Ta7Ir (Pm-3)

The starting structure is a guess, made by putting other elements into another crystal's structure, and relaxing or resizing it with learned potentials.

We optimised the atoms and lattice with plane-wave r2SCAN in our DFT code, keeping the symmetry. For comparison we relaxed it with PBEsol (our DFT code).

Computing times, on virtual CPUs of a shared AMD EPYC server
Method | k-points | One run
r2SCAN (our DFT code) | 7×7×7 | 32 s on 1 CPU
PBEsol (our DFT code) | 7×7×7 | 18 s on 1 CPU
OFR2 (VASP) | 7×7×7 | not given
LAK (VASP) | 7×7×7 | not given
HSE06 (our DFT code) | 6×6×6 | 70 s on 4 CPUs
One run is the wall time to compute the 8-atom cell from scratch, at fixed geometry with those k-points, plus any analysis of its bands, orbitals and charges, which differs between methods.

The resistivity is only the part that phonons cause in a perfect, ordered crystal, by the Boltzmann equation with harmonic phonons and no thermal expansion. In tests, half of 74 compounds measured 1.1 to 2 times r2SCAN's value, or 1.2 to 2.1 times PBEsol's, in part from their defects. A quarter measured more, carbides often several times as much, and a few about a third less than was computed. Spin-orbit coupling is left out, and can matter with Ir or Ta: in tests with Ta, W, Re, Ir and Pt, leaving it out put the resistivity 4 to 36% low. With a mean free path under about 3 nm a real metal's resistivity begins to saturate. That is left out, and may be why PBEsol puts titanium's and vanadium's about 25% high. Vanadium's is 60% high in r2SCAN, which makes its coupling too strong.

data_Ta7Ir
_symmetry_space_group_name_H-M 'Pm-3'
_symmetry_Int_Tables_number 200
_cell_length_a 5.206
_cell_length_b 5.206
_cell_length_c 5.206
_cell_angle_alpha 90
_cell_angle_beta 90
_cell_angle_gamma 90
loop_
_atom_site_label
_atom_site_fract_x
_atom_site_fract_y
_atom_site_fract_z
Ta1 0 0 0
Ta2 0 0.5 0.2525
Ir1 0.5 0.5 0.5

At 0 K, r2SCAN finds no imaginary vibration in a supercell of 64 atoms.

Method | Formation energy (eV/atom) | Volume per atom (Å³) | Resistivity from phonons at 300 K (mean over directions), in μΩ cm | Bulk modulus (GPa)
r2SCAN | −0.260 | 17.64 | 53.8 | n/a
PBEsol | −0.223 | 17.33 | 58.8 | 233

It has no band gap in r2SCAN, and the states at the Fermi level are mainly Ta d. It has none in HSE06 either. The machine-learned potential PET-MAD-S 1.6 disagrees on the bulk modulus, giving 173 GPa.